Relaxed structures from a DFT study of interstitial C near the interface of SiO2 on the polar faces of 4H-SiC

They can include metastable forms and reference structures, such as a clean host or a free molecule. Learned potentials proposed many of the starting structures, and made any amorphous part.

A periodic cell (C183H16O126Si240, charge +2), relaxed in HSE06:
565
Lattice="10.6704 11.089 0 -11.524 11.089 0 -0.8096 0.6209 25.9901" pbc="T T T"
C 4.057 4.632 0.506
C 3.629 15.727 0.501
C 3.164 7.621 0.622
C 4.502 12.722 0.648
C 2.737 18.714 0.634
C 0.964 5.298 0.725
C -4.947 6.863 0.707
C 6.157 6.858 0.698
C -2.831 9.03 0.705
C 8.271 9.028 0.705
C -3.567 12.135 0.735
C 7.534 12.134 0.735
C -6.594 12.721 0.654
C 0.539 16.39 0.727
C 1.883 2.38 0.768
C -1.087 3.05 0.799
C -1.919 6.065 0.808
C 0.17 8.286 0.797
C -5.798 9.816 0.788
C 5.302 9.816 0.783
C -8.783 10.56 0.768
C 2.311 10.559 0.757
C -0.684 11.2 0.764
C 10.421 11.202 0.776
C 1.454 13.472 0.757
C -1.515 14.14 0.797
C -4.495 14.977 0.785
C 6.601 14.98 0.782
C -2.341 17.155 0.811
C -0.247 19.379 0.814
Si 2.748 5.847 1.165
Si -7.899 13.985 1.234
Si 3.196 13.995 1.214
Si 2.321 16.944 1.17
Si -3.25 7.321 1.348
Si -6.227 8.086 1.334
Si 4.876 8.077 1.312
Si 1.882 8.812 1.32
Si -4.07 10.326 1.271
Si 7.035 10.325 1.262
Si 4.028 11.043 1.348
Si 6.166 13.266 1.343
Si -5.792 16.216 1.29
Si 5.304 16.22 1.291
Si -3.672 18.408 1.347
Si 1.465 19.909 1.348
Si 0.604 3.577 1.388
Si -2.364 4.318 1.391
Si -0.234 6.581 1.433
Si -1.126 9.498 1.371
Si -7.068 11.043 1.365
Si -10.067 11.75 1.386
Si 1.018 11.75 1.361
Si -4.933 13.263 1.353
Si 0.174 14.67 1.385
Si -2.79 15.408 1.393
Si -0.656 17.674 1.44
Si -1.545 20.589 1.38
Si -1.9 12.453 1.498
Si 9.205 12.453 1.502
C 2.748 5.839 3.123
C 3.19 14 3.143
C 2.32 16.934 3.128
C -3.227 7.318 3.234
C -6.224 8.072 3.22
C 4.882 8.06 3.197
C 1.886 8.795 3.211
C -4.069 10.312 3.193
C 7.035 10.309 3.188
C -7.066 11.036 3.246
C 4.024 11.033 3.248
C 1.021 11.757 3.242
C -4.935 13.24 3.24
C 6.164 13.243 3.235
C -7.907 13.986 3.165
C -5.799 16.198 3.196
C 5.296 16.201 3.197
C -3.65 18.407 3.234
C 1.476 19.895 3.237
C 0.616 3.607 3.268
C -2.367 4.355 3.267
C -0.23 6.567 3.288
C -1.106 9.519 3.256
C -10.058 11.757 3.267
C -1.932 12.476 3.334
C 9.172 12.476 3.339
C 0.189 14.699 3.266
C -2.792 15.446 3.267
C -0.651 17.661 3.295
C -1.527 20.61 3.265
Si 2.339 4.122 3.819
Si 4.445 6.333 3.814
Si 1.487 7.059 3.836
Si -4.511 8.572 3.832
Si 6.592 8.568 3.822
Si 3.592 9.267 3.794
Si 5.758 11.522 3.827
Si 2.725 12.296 3.787
Si -6.219 14.474 3.84
Si 4.878 14.481 3.83
Si 1.909 15.222 3.815
Si 4.017 17.433 3.821
Si 0.21 1.894 3.922
Si -0.656 4.839 3.887
Si -3.664 5.595 3.85
Si -1.523 7.801 3.882
Si -7.493 9.308 3.865
Si 0.606 10.023 3.859
Si -2.38 10.75 3.894
Si 8.728 10.75 3.897
Si -5.358 11.518 3.86
Si -8.341 12.268 3.856
Si -0.232 12.99 3.909
Si -3.234 13.723 3.887
Si 7.871 13.722 3.887
Si -1.083 15.935 3.891
Si -4.09 16.682 3.851
Si 1.068 18.164 3.85
Si -1.944 18.893 3.887
Si 0.191 21.116 3.88
C 2.342 4.126 5.733
C -3.658 5.594 5.746
C 4.453 6.345 5.729
C 1.483 7.06 5.736
C -4.51 8.566 5.734
C 6.588 8.564 5.731
C 3.584 9.246 5.691
C 5.729 11.502 5.746
C 2.706 12.3 5.692
C -6.215 14.471 5.743
C 4.882 14.471 5.741
C 1.917 15.215 5.737
C -4.084 16.686 5.746
C 4.025 17.433 5.729
C 1.066 18.164 5.748
C 0.199 1.896 5.798
C -0.659 4.843 5.767
C -1.517 7.805 5.767
C -7.491 9.306 5.76
C 0.614 10.028 5.764
C -2.379 10.755 5.777
C 8.718 10.755 5.783
C -5.357 11.507 5.753
C -8.341 12.263 5.76
C -0.244 12.993 5.787
C -3.236 13.725 5.768
C 7.863 13.715 5.773
C -1.082 15.94 5.772
C -1.94 18.897 5.772
C 0.194 21.12 5.775
Si 3.97 11.008 6.018
Si 0.641 3.627 6.378
Si -2.371 4.361 6.366
Si 2.761 5.84 6.378
Si -0.227 6.569 6.361
Si -3.238 7.329 6.358
Si -6.214 8.07 6.369
Si 4.894 8.06 6.354
Si -9.188 8.8 6.388
Si 1.878 8.775 6.356
Si -1.101 9.529 6.39
Si -4.089 10.278 6.393
Si 7.018 10.266 6.386
Si -7.062 11.028 6.389
Si -10.04 11.758 6.403
Si 1.017 11.762 6.372
Si -1.963 12.487 6.377
Si 9.154 12.484 6.386
Si -4.945 13.227 6.374
Si 6.152 13.237 6.368
Si -7.912 13.981 6.385
Si 3.19 13.993 6.374
Si 0.21 14.721 6.377
Si -2.798 15.45 6.37
Si -5.794 16.196 6.355
Si 5.301 16.208 6.356
Si 2.335 16.939 6.379
Si -0.641 17.668 6.369
Si -3.654 18.412 6.359
Si -1.508 20.62 6.396
C 3.576 10.893 7.865
C -2.348 4.366 8.246
C -5.367 5.117 8.245
C -0.218 6.568 8.239
C -3.235 7.334 8.236
C -2.79 15.449 8.249
C -5.796 16.201 8.241
C -0.633 17.672 8.246
C -3.655 18.424 8.239
C -1.505 1.396 8.261
C 0.654 3.632 8.257
C 2.766 5.849 8.279
C -6.209 8.068 8.264
C 4.893 8.081 8.27
C 1.873 8.749 8.262
C -9.181 8.799 8.279
C -1.094 9.535 8.279
C -4.087 10.283 8.285
C 7.079 10.28 8.291
C -7.061 11.025 8.286
C -10.036 11.763 8.293
C 0.995 11.784 8.277
C -1.969 12.491 8.251
C -4.949 13.22 8.257
C 6.204 13.249 8.263
C -7.908 13.979 8.284
C 3.2 13.967 8.295
C 0.225 14.717 8.258
C 2.332 16.936 8.279
C -1.485 20.626 8.281
C 4.505 11.165 8.667
Si -4.067 3.904 8.841
Si -1.935 6.119 8.826
Si -4.529 14.944 8.837
Si -2.352 17.2 8.827
Si -1.041 3.112 8.854
Si 1.058 5.345 8.913
Si -4.932 6.843 8.891
Si -7.902 7.574 8.919
Si 3.192 7.558 8.934
Si 0.156 8.269 8.903
Si -2.813 9.047 8.903
Si -5.79 9.788 8.923
Si 2.058 10.444 8.948
Si -8.758 10.526 8.918
Si -11.743 11.27 8.914
Si -0.722 11.275 8.911
Si -3.665 12.011 8.917
Si 7.488 12.02 8.941
Si -6.642 12.743 8.942
Si -9.607 13.492 8.927
Si 1.48 13.501 8.945
Si -1.485 14.198 8.85
Si -7.487 15.695 8.921
Si 3.606 15.728 8.925
Si 0.628 16.439 8.915
Si -5.344 17.897 8.894
Si -0.209 19.388 8.905
Si -3.165 20.118 8.912
Si 5.541 9.628 9.065
Si 4.572 13.004 9.098
C -1.036 3.097 10.712
C -1.929 6.125 10.672
C -1.466 14.183 10.709
C -4.536 14.937 10.685
C 6.566 14.944 10.691
C -2.355 17.211 10.673
C 1.058 5.346 10.819
C -4.927 6.834 10.785
C -7.898 7.571 10.822
C 3.203 7.571 10.831
C 0.197 8.296 10.788
C -2.8 9.048 10.795
C -5.785 9.787 10.825
C -8.763 10.527 10.804
C 2.333 10.527 10.782
C -11.757 11.277 10.803
C -0.668 11.278 10.796
C -3.644 12.014 10.825
C 7.46 12.016 10.846
C -9.609 13.502 10.83
C 1.49 13.504 10.841
C -7.48 15.7 10.824
C 3.616 15.706 10.83
C 0.63 16.433 10.821
C -5.35 17.918 10.79
C -0.223 19.385 10.792
C -3.212 20.135 10.805
C 5.346 9.759 10.899
C -6.64 12.742 10.869
C 4.472 12.783 10.949
Si -2.349 4.361 11.103
Si -2.788 15.444 11.095
Si -5.319 5.104 11.4
Si -0.253 6.559 11.403
Si -3.211 7.303 11.392
Si -9.192 8.804 11.424
Si 1.898 8.787 11.431
Si -1.087 9.544 11.399
Si -4.077 10.283 11.443
Si -10.041 11.768 11.413
Si 1.037 11.779 11.419
Si -5.747 16.175 11.396
Si -0.678 17.653 11.403
Si -3.63 18.385 11.399
Si -1.491 20.634 11.407
Si -1.49 1.431 11.472
Si 0.614 3.623 11.463
Si 2.769 5.837 11.463
Si 4.909 8.03 11.512
Si -6.192 8.066 11.47
Si 7.065 10.285 11.489
Si -7.071 11.001 11.485
Si 4.034 11.003 11.497
Si -1.941 12.52 11.461
Si -4.917 13.254 11.456
Si 6.22 13.277 11.507
Si -7.917 13.99 11.507
Si 0.174 14.719 11.466
Si 2.338 16.944 11.463
Si 3.162 14.024 11.553
C -2.351 4.338 12.824
C -2.78 15.428 12.817
C -5.273 5.084 13.274
C -0.279 6.535 13.297
C -3.19 7.27 13.281
C -9.212 8.799 13.293
C 1.883 8.8 13.293
C -1.077 9.56 13.261
C -4.073 10.282 13.327
C -10.039 11.77 13.266
C 1.055 11.767 13.264
C -5.701 16.17 13.271
C -0.707 17.621 13.299
C -3.616 18.358 13.289
C -1.498 20.649 13.271
C -1.503 1.456 13.441
C 0.571 3.629 13.409
C 2.79 5.86 13.361
C 4.926 8.049 13.43
C -6.172 8.058 13.406
C 7.036 10.283 13.358
C -7.072 10.982 13.404
C 4.024 10.982 13.402
C -1.937 12.542 13.43
C -4.898 13.268 13.383
C 6.211 13.275 13.416
C 0.14 14.717 13.411
C 2.361 16.952 13.362
C -7.936 14.013 13.464
C 3.156 14.021 13.489
Si -0.893 4.797 13.85
Si -3.45 5.441 13.799
Si -1.498 7.816 13.848
Si -1.328 15.884 13.849
Si -3.881 16.523 13.797
Si -2.722 2.889 13.9
Si -6.538 6.304 13.93
Si 4.56 6.289 13.939
Si 1.426 7.071 13.899
Si 0.617 10.047 13.887
Si -10.468 10.05 13.89
Si -2.367 10.775 13.932
Si -3.166 13.971 13.877
Si 0.998 18.167 13.9
Si -1.919 18.904 13.854
Si 0.239 1.877 14.001
Si 2.252 4.197 14.048
Si -4.428 8.529 13.962
Si 6.677 8.522 13.982
Si -7.536 9.218 14.04
Si 3.557 9.211 14.049
Si 8.75 10.778 13.953
Si -5.351 11.52 13.972
Si 5.752 11.521 13.987
Si -8.355 12.237 13.967
Si 2.735 12.24 13.974
Si -0.201 12.965 13.997
Si -6.17 14.502 13.967
Si 4.93 14.515 13.985
Si 1.813 15.298 14.06
C -2.362 4.419 15.141
C -2.8 15.495 15.134
H 1.266 7.153 15.345
H 0.835 18.239 15.346
O -1.552 7.947 15.473
O -10.421 10.22 15.529
O 0.668 10.215 15.526
O -1.974 19.032 15.48
O -6.3 6.168 15.553
O 4.8 6.154 15.559
O -4.098 8.561 15.587
O 7.007 8.559 15.604
O -2.356 10.511 15.557
O 8.753 10.51 15.576
O -5.459 11.534 15.584
O 5.616 11.527 15.593
O -8.566 12.118 15.594
O 2.527 12.106 15.595
O 0.009 12.747 15.649
O -6.004 14.717 15.593
O 5.094 14.732 15.607
O 0.439 1.664 15.655
O 1.987 4.492 15.656
O -7.772 8.938 15.65
O 3.319 8.939 15.656
O 1.545 15.587 15.665
Si -2.605 9.003 16.13
Si -3.021 20.089 16.143
H -2.376 4.463 16.226
Si -9.988 11.636 16.227
Si 1.1 11.629 16.227
H -2.818 15.535 16.219
Si -6.338 15.994 16.531
Si 4.753 16.016 16.535
H -0.693 1.785 17.103
Si 2.395 5.133 17.099
O 2.442 6.748 17.084
Si 3.072 8.244 17.124
Si -8.025 8.251 17.117
H -1.125 12.876 17.101
Si 1.96 16.234 17.105
O 2.007 17.846 17.087
Si -5.305 11.839 17.151
Si 5.789 11.838 17.161
O -4.072 12.862 17.322
O 7.024 12.86 17.317
O -7.652 15.651 17.4
O 3.439 15.665 17.4
O -4.839 5.292 17.669
O -2.345 8.943 17.694
O -6.637 12.555 17.745
O -5.258 16.361 17.663
O -2.762 20.03 17.706
O -6.568 8.189 17.794
O 4.53 8.192 17.797
O -9.875 11.497 17.824
O 1.22 11.49 17.822
O 4.458 12.552 17.754
O -5.035 10.405 17.862
O 6.067 10.404 17.867
O -1.084 1.552 17.953
O -1.509 12.637 17.952
O -9.022 9.105 18.059
O 2.071 9.095 18.064
O 1.501 4.587 18.326
O 1.069 15.683 18.332
Si -2.92 13.246 18.389
Si 8.174 13.249 18.386
O -2.397 3.782 18.504
O -2.815 14.868 18.51
Si -5.526 9.071 18.643
Si 5.574 9.07 18.647
O -2.158 6.479 18.707
O -2.583 17.565 18.713
Si -2.714 7.985 18.939
Si -9.626 10.321 18.942
Si 1.471 10.317 18.944
Si -3.137 19.07 18.948
O -4.323 8.073 19.041
O -4.748 19.161 19.046
Si -6.978 13.305 19.145
Si 4.117 13.31 19.151
Si -5.227 5.042 19.266
O -8.539 13.693 19.271
O 2.557 13.699 19.271
Si -5.652 16.124 19.261
O -6.051 14.573 19.421
O 5.047 14.578 19.416
Si -2.409 5.073 19.485
Si -2.834 16.159 19.489
Si 1.881 3.706 19.65
H -6.278 5.937 19.742
O 0.06 10.02 19.656
Si 1.451 14.8 19.653
H -6.7 17.026 19.728
O -0.366 21.105 19.653
O -3.356 12.547 19.78
O 7.737 12.551 19.778
O -6.243 9.556 19.989
O 4.857 9.561 19.992
O -3.88 5.229 20.141
O -4.307 16.313 20.14
O 0.527 3.002 20.187
O -8.595 10.657 20.164
O 2.505 10.656 20.162
O 0.1 14.093 20.191
O -2.054 8.591 20.265
O -6.572 12.249 20.287
O 4.52 12.256 20.296
O -2.479 19.676 20.276
O -1.313 4.848 20.64
O -1.74 15.938 20.648
Si -7.046 10.764 20.672
Si 4.052 10.767 20.674
Si -1.013 9.688 20.816
Si -1.436 20.778 20.817
O 2.433 4.654 20.872
O 2.005 15.747 20.874
Si -0.516 3.594 21.288
O -1.855 10.975 21.313
O 9.243 10.977 21.307
Si -2.854 12.252 21.28
Si 8.244 12.253 21.276
Si -0.943 14.684 21.293
O -1.559 2.459 21.734
O -1.986 13.547 21.736
O 1.053 6.694 21.757
O 0.625 17.788 21.762
O -0.241 9.013 22.071
O -0.664 20.109 22.075
Si 1.652 5.242 22.169
O -6.583 10.678 22.222
O 4.516 10.678 22.225
O -4.177 12.024 22.208
O 6.923 12.022 22.206
Si 1.223 16.336 22.171
O 0.412 4.215 22.484
O -0.015 15.306 22.488
Si 0.193 7.631 22.755
Si -0.232 18.726 22.761
Si -5.477 11.528 23.061
Si 5.625 11.526 23.061
O -1.125 6.789 23.218
O -1.552 17.883 23.22
O 2.531 5.496 23.506
O 2.105 16.589 23.506
O -6.302 12.657 23.841
O 4.8 12.658 23.839
O 1.144 7.915 24.042
O -2.272 4.461 24.124
O -2.699 15.555 24.126
O 0.715 19.008 24.051
O -7.406 14.788 24.238
O 3.69 14.791 24.238
O -1.34 2.033 24.337
O -6.02 5.994 24.321
O -7.168 8.182 24.283
O -4.425 8.247 24.298
O 3.936 8.187 24.278
O 2.377 10.115 24.34
O -2.391 10.376 24.35
O -4.938 10.654 24.299
O 6.164 10.654 24.301
O -0.007 11.252 24.344
O -1.771 13.125 24.332
O -6.45 17.081 24.317
O -4.846 19.336 24.292
O -8.717 10.118 24.35
O -11.1 11.248 24.351
O -8.901 12.673 24.382
O 2.199 12.672 24.373
O -2.813 21.466 24.355
Si -1.509 5.875 24.483
Si -1.934 16.969 24.485
Si -7.847 16.262 24.604
Si 3.252 16.268 24.602
Si 3.652 13.292 24.747
Si -5.784 7.516 24.827
Si 5.319 7.512 24.819
Si -8.663 8.563 24.771
Si 2.437 8.559 24.759
Si -3.79 9.675 24.838
Si 7.314 9.674 24.837
Si -7.446 13.291 24.755
Si -9.6 11.323 24.914
Si 1.495 11.323 24.9
Si -1.475 11.63 24.89
Si 9.631 11.629 24.9
Si -2.301 3.122 25.061
Si -2.733 14.214 25.06
O -0.104 5.66 25.308
O -0.529 16.752 25.31
O -2.545 6.763 25.368
O -4.08 13.234 25.354
O 7.019 13.232 25.355
O -2.967 17.858 25.372
H 0.992 3.008 25.664
H -0.67 8.857 25.693
H -6.638 10.448 25.685
H 4.463 10.454 25.681
H 0.556 14.108 25.653
H -5.274 15.585 25.68
H 5.822 15.592 25.678
H -1.075 19.954 25.709
